Relaxed surfaces of Rb3BO4 (P21/c)

Miller indices refer to the conventional cell with roughly a = 6.7 Å, b = 10.1 Å, c = 12.4 Å, beta = 131.5°. A slab's termination, or an adsorbate's site, needn't be the most stable one. Unless it was free, the lattice is the bulk crystal's, which may come from another functional.

A (001) slab (8 B, 32 O and 24 Rb atoms), relaxed in r2SCAN:
64
Lattice="6.75 0 0 0 9.9372 0 0 0 33.1417" pbc="T T F"
Rb 6.613 9.07 7.882
O 0.127 6.403 8.556
Rb 1.067 3.904 8.705
B 5.613 6.455 9.041
O 1.532 1.072 9.071
O 5.026 5.107 9.166
Rb 4.024 2.323 9.272
O 4.946 7.556 9.425
O 0.18 1.165 9.7
O 3.735 4.996 9.911
Rb 2.362 7.54 9.963
B 0.034 1.929 10.933
O 5.53 1.771 11.435
O 1.018 2.719 11.407
Rb 5.844 4.868 11.803
Rb 5.607 8.869 11.751
Rb 2.486 4.897 12.398
Rb 2.979 1.138 12.726
O 2.789 8.097 12.77
O 0.659 6.932 13.071
B 1.503 7.975 13.189
O 1.034 9.233 13.795
Rb 6.305 2.074 14.087
O 4.625 4.282 14.206
O 6.503 9.193 14.544
Rb 4.748 7.024 14.589
O 3.332 4.336 14.929
B 2.828 3.071 15.463
O 3.661 2.019 15.613
O 1.517 3.166 15.795
Rb 1.296 6.074 16.073
Rb 1.707 0.131 16.345
Rb 5.043 9.807 16.797
Rb 5.454 3.863 17.069
O 5.233 6.772 17.347
O 3.089 7.918 17.529
B 3.922 6.867 17.679
O 3.418 5.601 18.213
O 0.247 0.744 18.598
Rb 2.002 2.913 18.553
O 2.126 5.655 18.935
Rb 0.445 7.864 19.054
O 5.716 0.704 19.346
B 5.247 1.962 19.953
O 6.091 3.006 20.07
O 3.961 1.84 20.372
Rb 3.771 8.799 20.415
Rb 4.264 5.041 20.743
Rb 0.906 5.069 21.339
Rb 1.143 1.068 21.391
O 5.732 7.218 21.735
O 1.22 8.166 21.707
B 6.716 8.008 22.209
Rb 4.388 2.397 23.178
O 3.015 4.941 23.23
O 6.57 8.772 23.442
O 1.804 2.381 23.717
Rb 2.726 7.615 23.87
O 1.724 4.83 23.975
B 1.137 3.482 24.101
O 5.219 8.866 24.071
Rb 5.683 6.033 24.437
O 6.623 3.534 24.586
Rb 0.137 0.867 25.259

A (110) slab (12 B, 48 O and 36 Rb atoms), relaxed in r2SCAN:
96
Lattice="12.0129 0 0 -4.8199 11.3668 0 0 0 28.8022" pbc="T T F"
Rb 5.482 7.205 8.181
Rb 4.072 3.731 8.314
Rb 8.841 1.726 8.664
Rb 2.425 9.736 8.841
O 2.849 6.163 8.938
O 5.82 0.988 9.209
Rb 0.159 6.973 9.2
O 5.488 9.732 9.335
O 7.472 8.505 9.353
Rb 1.158 0.644 9.519
B 4.594 0.844 9.745
O -0.763 2.922 9.708
O -0.029 9.699 9.794
O 4.641 10.785 9.944
B 6.759 9.444 10.006
O 3.696 1.824 10.097
B 3.171 6.717 10.124
O -0.786 10.926 10.129
O 5.208 5.237 10.204
B -1.592 3.814 10.309
O 9.105 3.664 10.586
O 4.49 6.435 10.718
O -0.867 4.995 10.773
O 2.472 7.592 10.881
Rb -2.242 8.83 11.042
Rb 6.505 2.875 11.128
Rb 1.614 3.736 11.143
Rb 7.599 6.296 11.127
O 7.097 10.097 11.14
O -1.659 6.157 11.237
Rb 10.444 1.119 11.805
Rb 4.648 9.014 12.282
Rb 1.322 10.252 12.297
Rb 0.474 6.927 12.874
Rb 3.589 1.477 13.026
O 0.827 1.739 13.149
Rb 4.625 5.11 13.105
Rb 9.505 4.285 13.382
O 6.545 1.522 13.525
O 8.464 0.208 13.555
O 0.042 2.913 13.601
Rb -3.737 10.356 13.592
O -1.133 9.276 13.707
O 5.865 2.788 13.886
O 2.114 4.146 13.935
O 7.223 6.478 13.967
B 7.872 1.294 14.108
B 0.79 4.036 14.172
B 6.403 7.331 14.631
B -0.679 10.073 14.694
O -0.031 4.889 14.835
O 5.079 7.221 14.867
O 1.328 8.579 14.916
O 8.326 2.091 15.096
Rb 10.93 1.011 15.21
O 7.151 8.453 15.201
O -1.271 11.159 15.247
O 0.648 9.845 15.277
Rb -2.312 7.082 15.42
Rb 2.568 6.257 15.698
O 6.366 9.628 15.653
Rb 3.604 9.889 15.776
Rb 6.719 4.44 15.928
Rb 5.871 1.115 16.505
Rb 2.545 2.352 16.52
Rb -3.251 10.248 16.997
O 8.852 5.21 17.565
O 0.096 1.269 17.662
Rb -0.406 5.07 17.675
Rb 5.579 7.631 17.66
Rb 0.688 8.492 17.674
Rb 9.435 2.537 17.76
O 4.721 3.775 17.921
O 8.06 6.372 18.03
O 2.703 4.932 18.084
O -1.912 7.702 18.217
B 8.785 7.552 18.493
O 1.985 6.13 18.598
O 7.979 0.441 18.673
B 4.022 4.65 18.679
O 3.497 9.542 18.706
B 0.434 1.923 18.797
O 2.552 0.581 18.858
O 7.222 1.668 19.008
O 7.956 8.445 19.094
B 2.599 10.523 19.057
Rb 6.035 10.723 19.283
O -0.279 2.861 19.449
O 1.705 1.634 19.467
Rb 7.034 4.394 19.602
O 1.373 10.379 19.594
O 4.344 5.204 19.865
Rb 4.768 1.631 19.961
Rb -1.648 9.641 20.138
Rb 3.121 7.636 20.488
Rb 1.711 4.162 20.621

A (100) slab (12 B, 48 O and 36 Rb atoms), relaxed in r2SCAN:
96
Lattice="9.9372 0 0 0 12.3465 0 0 0 29.4519" pbc="T T F"
O 8.042 3.434 8.058
O 6.864 9.607 8.058
Rb 0.643 2.811 8.162
Rb 4.326 8.985 8.162
Rb 5.402 2.884 8.3
Rb 9.504 9.057 8.3
B 7.985 4.536 8.837
O 9.25 5.283 8.809
B 6.921 10.709 8.837
O 5.656 11.456 8.809
Rb 2.978 0.103 9.438
Rb 1.99 6.276 9.438
O 5.607 0.392 9.562
O 9.299 6.566 9.562
O 6.975 4.895 9.659
O 7.931 11.069 9.659
O 2.863 3.184 9.929
O 2.105 9.357 9.929
Rb 7.939 1.531 10.251
Rb 6.967 7.704 10.251
O 0.797 1.287 10.568
O 4.172 7.461 10.568
B 1.946 3.512 10.868
B 3.023 9.685 10.868
O 0.755 2.683 11.071
O 4.214 8.856 11.071
Rb 4.815 4.797 11.257
Rb 0.154 10.97 11.257
O 1.899 4.608 11.663
O 3.07 10.782 11.663
Rb 8.843 4.931 11.816
Rb 6.063 11.104 11.816
Rb 3.927 1.262 12.885
O 6.812 1.656 12.867
Rb 1.041 7.436 12.885
O 8.094 7.83 12.867
Rb 9.819 1.39 13.323
Rb 5.087 7.564 13.323
B 6.882 2.795 13.597
O 5.61 3.524 13.565
B 8.023 8.968 13.597
O 9.296 9.697 13.565
O 5.625 4.925 14.048
O 9.28 11.099 14.048
O 7.908 3.253 14.345
Rb 2.862 4.692 14.32
O 6.998 9.426 14.345
Rb 2.107 10.865 14.32
O 2.029 1.437 15.107
Rb 7.83 6.171 15.132
O 2.939 7.61 15.107
Rb 7.075 12.344 15.132
O 0.657 5.937 15.404
O 4.312 12.111 15.404
O 4.327 1.166 15.887
B 3.055 1.895 15.855
O 0.642 7.339 15.887
B 1.914 8.068 15.855
Rb 0.118 3.299 16.129
Rb 4.851 9.473 16.129
O 3.125 3.033 16.585
Rb 6.01 3.427 16.567
O 1.844 9.207 16.585
Rb 8.896 9.601 16.567
Rb 3.874 5.932 17.636
Rb 1.094 12.105 17.636
O 8.038 0.081 17.789
O 6.868 6.255 17.789
Rb 9.784 6.066 18.194
Rb 5.122 12.24 18.194
O 9.182 2.007 18.381
O 5.723 8.18 18.381
B 7.991 1.178 18.584
B 6.915 7.351 18.584
O 9.14 3.402 18.884
O 5.765 9.576 18.884
Rb 1.998 3.159 19.201
Rb 2.97 9.332 19.201
O 7.074 1.506 19.523
O 7.832 7.679 19.523
O 2.006 5.968 19.793
O 2.962 12.141 19.793
O 4.331 4.297 19.89
O 0.638 10.471 19.89
Rb 6.959 4.587 20.014
Rb 7.947 10.76 20.014
B 1.952 0.154 20.614
O 4.281 5.58 20.643
B 3.017 6.327 20.614
O 0.687 11.754 20.643
Rb 4.535 1.806 21.152
Rb 0.433 7.979 21.152
Rb 9.294 1.878 21.29
Rb 5.611 8.052 21.29
O 1.895 1.256 21.393
O 3.074 7.429 21.393
